Relaxed structures from a DFT study of Hf(HCl)(NH2)Cl2 adsorbed on Hf/N-terminated HfN(100)

They can include metastable forms and reference structures, such as a clean host or a free molecule. Learned potentials proposed many of the starting structures, and made any amorphous part.

A slab (Cl3H3Hf41N41, net moment 0.5 μB), relaxed in rev-vdW-DF2 with the first 40 atoms held:
88
Lattice="10.1277 0 0 0 10.1277 0 0 0 25" pbc="T T F"
N 0.01 0 6
Hf 5.074 0 6
N 3.048 1.013 6
Hf 8.112 1.013 6
Hf 1.023 2.026 6
N 6.087 2.026 6
Hf 4.061 3.038 6
N 9.125 3.038 6
N 2.035 4.051 6
Hf 7.099 4.051 6
Hf 0.01 5.064 6
N 5.074 5.064 6
Hf 3.048 6.077 6
N 8.112 6.077 6
N 1.023 7.089 6
Hf 6.087 7.089 6
N 4.061 8.102 6
Hf 9.125 8.102 6
Hf 2.035 9.115 6
N 7.099 9.115 6
Hf 0.01 0 8.265
N 5.074 0 8.265
Hf 3.048 1.013 8.265
N 8.112 1.013 8.265
N 1.023 2.026 8.265
Hf 6.087 2.026 8.265
N 4.061 3.038 8.265
Hf 9.125 3.038 8.265
Hf 2.035 4.051 8.265
N 7.099 4.051 8.265
N 0.01 5.064 8.265
Hf 5.074 5.064 8.265
N 3.048 6.077 8.265
Hf 8.112 6.077 8.265
Hf 1.023 7.089 8.265
N 6.087 7.089 8.265
Hf 4.061 8.102 8.265
N 9.125 8.102 8.265
N 2.035 9.115 8.265
Hf 7.099 9.115 8.265
Hf 5.08 0.001 10.518
Hf 8.12 1.022 10.518
Hf 1.011 2.052 10.52
Hf 4.048 3.047 10.516
Hf 7.132 4.058 10.524
Hf 3.018 6.069 10.523
Hf 6.104 7.08 10.52
Hf 9.13 8.069 10.525
Hf 2.025 9.096 10.517
N 3.043 1.007 10.559
N 6.086 2.035 10.563
N 9.13 3.043 10.577
N 2.033 4.052 10.56
N 5.073 5.064 10.558
N 8.107 6.074 10.552
N 1.02 7.091 10.561
N 4.064 8.097 10.56
N 7.108 9.112 10.558
N 0.011 10.125 10.567
Hf 0.011 5.067 10.66
Hf 3.054 1.004 12.696
Hf 6.08 2.016 12.708
Hf 5.072 5.061 12.691
Hf 4.07 8.107 12.698
Hf 7.093 9.125 12.698
Hf 0.012 10.12 12.708
N 8.108 0.993 12.846
N 1.038 1.984 12.786
N 4.091 3.022 12.8
Hf 9.102 2.978 12.838
Hf 2.073 4.02 12.816
N 7.064 4.037 12.8
N 3.08 6.084 12.798
Hf 1.049 7.125 12.829
N 6.066 7.095 12.816
N 9.113 8.121 12.804
N 2.052 9.139 12.802
N 5.073 10.123 12.843
N 0.011 5.069 12.858
Hf 8.08 6.087 12.854
Hf 10.117 4.971 14.961
N 8.168 5.953 15.132
Cl 1.035 7.279 15.445
Cl 2.21 3.852 15.469
H 7.401 5.373 15.489
H 8.134 6.853 15.625
H 0.868 3.802 17.707
Cl 9.841 4.411 17.72

A slab (Cl3H3Hf41N41), relaxed in rev-vdW-DF2 with the first 40 atoms held:
88
Lattice="10.1277 0 0 0 10.1277 0 0 0 25" pbc="T T F"
N 0.01 0 6
Hf 5.074 0 6
N 3.048 1.013 6
Hf 8.112 1.013 6
Hf 1.023 2.026 6
N 6.087 2.026 6
Hf 4.061 3.038 6
N 9.125 3.038 6
N 2.035 4.051 6
Hf 7.099 4.051 6
Hf 0.01 5.064 6
N 5.074 5.064 6
Hf 3.048 6.077 6
N 8.112 6.077 6
N 1.023 7.089 6
Hf 6.087 7.089 6
N 4.061 8.102 6
Hf 9.125 8.102 6
Hf 2.035 9.115 6
N 7.099 9.115 6
Hf 0.01 0 8.265
N 5.074 0 8.265
Hf 3.048 1.013 8.265
N 8.112 1.013 8.265
N 1.023 2.026 8.265
Hf 6.087 2.026 8.265
N 4.061 3.038 8.265
Hf 9.125 3.038 8.265
Hf 2.035 4.051 8.265
N 7.099 4.051 8.265
N 0.01 5.064 8.265
Hf 5.074 5.064 8.265
N 3.048 6.077 8.265
Hf 8.112 6.077 8.265
Hf 1.023 7.089 8.265
N 6.087 7.089 8.265
Hf 4.061 8.102 8.265
N 9.125 8.102 8.265
N 2.035 9.115 8.265
Hf 7.099 9.115 8.265
Hf 5.105 0.009 10.523
Hf 1 2.019 10.523
Hf 4.08 3.028 10.511
Hf 7.107 4.018 10.524
Hf 0.005 5.049 10.513
Hf 3.051 6.079 10.523
Hf 6.097 7.102 10.519
Hf 9.12 8.127 10.521
Hf 2.032 9.12 10.514
N 0.004 0.004 10.584
N 3.053 1.014 10.567
Hf 8.11 1.014 10.647
N 6.08 2.024 10.552
N 9.126 3.037 10.566
N 2.043 4.046 10.556
N 5.082 5.065 10.557
N 8.114 6.071 10.561
N 1.015 7.087 10.563
N 4.067 8.111 10.556
N 7.104 9.111 10.568
Hf 3.053 1.01 12.706
Hf 2.047 4.057 12.695
Hf 5.068 5.072 12.693
Hf 8.118 6.074 12.694
Hf 1.04 7.081 12.707
Hf 4.058 8.094 12.7
N 8.104 1.014 12.848
N 1.072 2.038 12.791
N 4.054 3.044 12.805
Hf 9.16 3.056 12.826
N 7.096 4.074 12.811
N 0.029 5.084 12.796
N 6.085 7.06 12.796
N 9.144 8.056 12.786
Hf 7.101 9.079 12.832
Hf 0.065 10.101 12.81
N 5.06 10.118 12.809
Hf 6.07 2.039 12.853
N 3.056 6.074 12.852
N 2.054 9.109 12.85
Hf 8.223 0.973 15.002
N 6.229 1.931 15.088
H 5.505 1.355 15.531
Cl 9.262 3.207 15.477
Cl 7.054 8.922 15.458
H 6.234 2.844 15.555
Cl 9.593 0.388 17.253
H 0.082 1.552 17.372

A slab (Cl3H3Hf41N41), relaxed in rev-vdW-DF2 with the first 40 atoms held:
88
Lattice="10.1277 0 0 0 10.1277 0 0 0 25" pbc="T T F"
N 0.01 0 6
Hf 5.074 0 6
N 3.048 1.013 6
Hf 8.112 1.013 6
Hf 1.023 2.026 6
N 6.087 2.026 6
Hf 4.061 3.038 6
N 9.125 3.038 6
N 2.035 4.051 6
Hf 7.099 4.051 6
Hf 0.01 5.064 6
N 5.074 5.064 6
Hf 3.048 6.077 6
N 8.112 6.077 6
N 1.023 7.089 6
Hf 6.087 7.089 6
N 4.061 8.102 6
Hf 9.125 8.102 6
Hf 2.035 9.115 6
N 7.099 9.115 6
Hf 0.01 0 8.265
N 5.074 0 8.265
Hf 3.048 1.013 8.265
N 8.112 1.013 8.265
N 1.023 2.026 8.265
Hf 6.087 2.026 8.265
N 4.061 3.038 8.265
Hf 9.125 3.038 8.265
Hf 2.035 4.051 8.265
N 7.099 4.051 8.265
N 0.01 5.064 8.265
Hf 5.074 5.064 8.265
N 3.048 6.077 8.265
Hf 8.112 6.077 8.265
Hf 1.023 7.089 8.265
N 6.087 7.089 8.265
Hf 4.061 8.102 8.265
N 9.125 8.102 8.265
N 2.035 9.115 8.265
Hf 7.099 9.115 8.265
Hf 8.117 1.027 10.514
Hf 1.015 2.059 10.524
Hf 4.043 3.049 10.511
Hf 7.122 4.058 10.523
Hf 3.018 6.067 10.523
Hf 6.091 7.085 10.514
Hf 9.13 8.077 10.521
Hf 2.026 9.102 10.518
Hf 5.071 10.125 10.523
N 0.008 0.006 10.562
N 3.04 1.012 10.557
N 6.08 2.031 10.556
N 9.124 3.039 10.566
N 2.042 4.053 10.552
Hf 0.012 5.063 10.647
N 5.069 5.063 10.567
N 8.118 6.072 10.584
N 1.018 7.093 10.569
N 4.055 8.093 10.555
N 7.107 9.117 10.563
Hf 0.004 0.002 12.694
Hf 3.054 1.005 12.693
Hf 6.075 2.019 12.695
Hf 5.069 5.066 12.706
Hf 4.065 8.11 12.7
Hf 7.082 9.123 12.707
N 8.094 0.992 12.796
N 1.027 2.002 12.811
N 4.069 3.032 12.806
Hf 9.09 3.02 12.825
N 7.051 4.037 12.79
N 0.018 5.061 12.848
N 3.062 6.086 12.81
Hf 8.057 6.103 12.812
Hf 1.022 7.125 12.833
N 6.068 7.095 12.849
N 9.106 8.148 12.786
N 2.037 9.144 12.796
N 5.066 0.002 12.852
Hf 2.052 4.038 12.853
Hf 10.03 5.107 15.001
N 1.891 4.139 15.089
Cl 8.989 2.87 15.475
H 2.616 4.713 15.534
Cl 1.067 7.283 15.461
H 1.885 3.225 15.553
Cl 8.689 5.67 17.286
H 8.052 4.517 17.352
